Relaxed surfaces of Rb2TiSi3O9 (P63/m)

Miller indices refer to the conventional cell with roughly a = 6.9 Å, c = 10.1 Å. A slab's termination, or an adsorbate's site, needn't be the most stable one. Unless it was free, the lattice is the bulk crystal's, which may come from another functional.

A (10-10) slab with OH added as an adsorbate (1 H, 37 O, 8 Rb, 12 Si and 4 Ti atoms, net moment 1 μB), relaxed in r2SCAN with the first 31 atoms held:
62
Lattice="6.9059 0 0 0 9.9881 0 0 0 27.8163" pbc="T T F"
O 5.146 7.491 6.998
Rb 0.09 5.541 7.574
Rb 0.09 9.441 7.574
O 0.017 2.497 7.674
Si 3.81 7.491 7.776
O 2.993 6.152 8.077
O 2.993 8.831 8.077
O 4.685 1.148 8.515
O 4.685 3.846 8.515
Si 5.533 2.497 8.658
Si 1.062 2.497 9
O 1.89 1.141 9.182
O 1.89 3.853 9.182
Ti 3.475 0.057 9.567
Ti 3.475 4.937 9.567
O 4.996 6.143 9.884
O 4.996 8.839 9.884
O 6.588 2.497 9.987
O 0.299 7.491 10.126
Si 5.599 7.491 10.492
O 2.452 6.106 10.803
O 2.452 8.876 10.803
Si 1.682 7.491 11.014
O 3.928 1.135 11.129
O 3.928 3.859 11.129
Rb 0.011 0.512 11.825
Rb 0.011 4.482 11.825
Si 3.734 2.497 11.941
O 5.509 7.491 12.143
O 1.184 7.491 12.611
O 2.269 2.497 12.706
O 4.852 2.493 13.169
Si 6.626 7.498 13.373
Rb 3.432 5.503 13.485
Rb 3.452 9.468 13.497
O 6.44 6.128 14.178
O 6.415 8.849 14.189
Si 1.779 2.474 14.306
O 1.014 1.086 14.5
O 0.991 3.844 14.553
Si 4.776 2.498 14.823
O 3.162 2.476 15.197
O 3.78 7.474 15.327
O 5.366 1.14 15.415
O 5.317 3.895 15.383
Ti 6.845 5.046 15.718
Ti 6.877 9.946 15.747
O 1.574 6.098 16.122
O 1.559 8.815 16.109
Si 2.387 7.465 16.305
Si 4.824 7.495 16.658
O 5.683 6.15 16.805
O 5.661 8.849 16.815
O 0.537 1.102 17.209
O 0.413 3.863 17.26
O 3.431 7.475 17.639
Rb 3.424 0.564 17.718
Rb 3.477 4.405 17.679
Si 0.237 2.448 18.014
O 5.618 2.597 18.573
O 1.38 2.397 19.234
H 1.172 2.946 19.992

A (10-10) slab (36 O, 8 Rb, 12 Si and 4 Ti atoms), relaxed in r2SCAN with the first 31 atoms held:
60
Lattice="6.9059 0 0 0 9.9881 0 0 0 27.8163" pbc="T T F"
O 5.146 7.491 6.998
Rb 0.09 5.541 7.574
Rb 0.09 9.441 7.574
O 0.017 2.497 7.674
Si 3.81 7.491 7.776
O 2.993 6.152 8.077
O 2.993 8.831 8.077
O 4.685 1.148 8.515
O 4.685 3.846 8.515
Si 5.533 2.497 8.658
Si 1.062 2.497 9
O 1.89 1.141 9.182
O 1.89 3.853 9.182
Ti 3.475 0.057 9.567
Ti 3.475 4.937 9.567
O 4.996 6.143 9.884
O 4.996 8.839 9.884
O 6.588 2.497 9.987
O 0.299 7.491 10.126
Si 5.599 7.491 10.492
O 2.452 6.106 10.803
O 2.452 8.876 10.803
Si 1.682 7.491 11.014
O 3.928 1.135 11.129
O 3.928 3.859 11.129
Rb 0.011 0.512 11.825
Rb 0.011 4.482 11.825
Si 3.734 2.497 11.941
O 5.509 7.491 12.143
O 1.184 7.491 12.611
O 2.269 2.497 12.706
O 4.84 2.427 13.199
Rb 3.314 5.534 13.432
Si 6.624 7.525 13.378
Rb 3.469 9.449 13.49
O 6.397 8.915 14.146
O 6.508 6.198 14.231
Si 1.747 2.464 14.298
O 1.057 1.03 14.522
O 0.897 3.803 14.472
Si 4.707 2.713 14.818
O 3.131 2.468 15.192
O 5.095 4.2 15.208
O 3.769 7.392 15.329
O 5.585 1.665 15.704
Ti 6.818 5.007 15.764
Ti 0.135 9.822 15.783
O 1.551 8.677 16.127
O 1.605 5.969 16.222
Si 2.42 7.329 16.336
Si 4.842 7.489 16.64
O 5.591 8.905 16.694
O 5.755 6.204 16.876
O 0.109 3.622 17.018
Si 6.247 2.189 17.237
O 0.45 0.971 17.26
O 3.46 7.451 17.649
Rb 3.455 4.378 17.848
Rb 3.181 0.386 18.069
O 5.095 2.233 18.292

A (10-10) slab with OH added as an adsorbate (1 H, 37 O, 8 Rb, 12 Si and 4 Ti atoms, net moment 1 μB), relaxed in HSE06+D4 with the first 31 atoms held:
62
Lattice="6.9059 0 0 0 9.9881 0 0 0 27.8163" pbc="T T F"
O 5.146 7.491 6.998
Rb 0.09 5.541 7.574
Rb 0.09 9.441 7.574
O 0.017 2.497 7.674
Si 3.81 7.491 7.776
O 2.993 6.152 8.077
O 2.993 8.831 8.077
O 4.685 1.148 8.515
O 4.685 3.846 8.515
Si 5.533 2.497 8.658
Si 1.062 2.497 9
O 1.89 1.141 9.182
O 1.89 3.853 9.182
Ti 3.475 0.057 9.567
Ti 3.475 4.937 9.567
O 4.996 6.143 9.884
O 4.996 8.839 9.884
O 6.588 2.497 9.987
O 0.299 7.491 10.126
Si 5.599 7.491 10.492
O 2.452 6.106 10.803
O 2.452 8.876 10.803
Si 1.682 7.491 11.014
O 3.928 1.135 11.129
O 3.928 3.859 11.129
Rb 0.011 0.512 11.825
Rb 0.011 4.482 11.825
Si 3.734 2.497 11.941
O 5.509 7.491 12.143
O 1.184 7.491 12.611
O 2.269 2.497 12.706
O 4.852 2.492 13.159
Si 6.628 7.495 13.367
Rb 3.438 5.51 13.461
Rb 3.453 9.469 13.471
O 6.445 6.123 14.164
O 6.427 8.85 14.175
Si 1.778 2.481 14.301
O 1.012 1.095 14.498
O 0.996 3.852 14.54
Si 4.776 2.498 14.808
O 3.165 2.482 15.188
O 3.755 7.483 15.291
O 5.366 1.137 15.387
O 5.328 3.889 15.361
Ti 6.846 5.04 15.7
Ti 6.87 9.949 15.718
O 1.554 6.112 16.1
O 1.544 8.827 16.095
Si 2.368 7.474 16.272
Si 4.812 7.498 16.61
O 5.664 6.151 16.753
O 5.649 8.85 16.765
O 0.511 1.103 17.181
O 0.408 3.878 17.227
Rb 3.451 4.434 17.628
O 3.424 7.48 17.596
Rb 3.401 0.538 17.689
Si 0.266 2.466 17.959
O 5.64 2.621 18.57
O 1.402 2.405 19.18
H 1.216 2.977 19.924
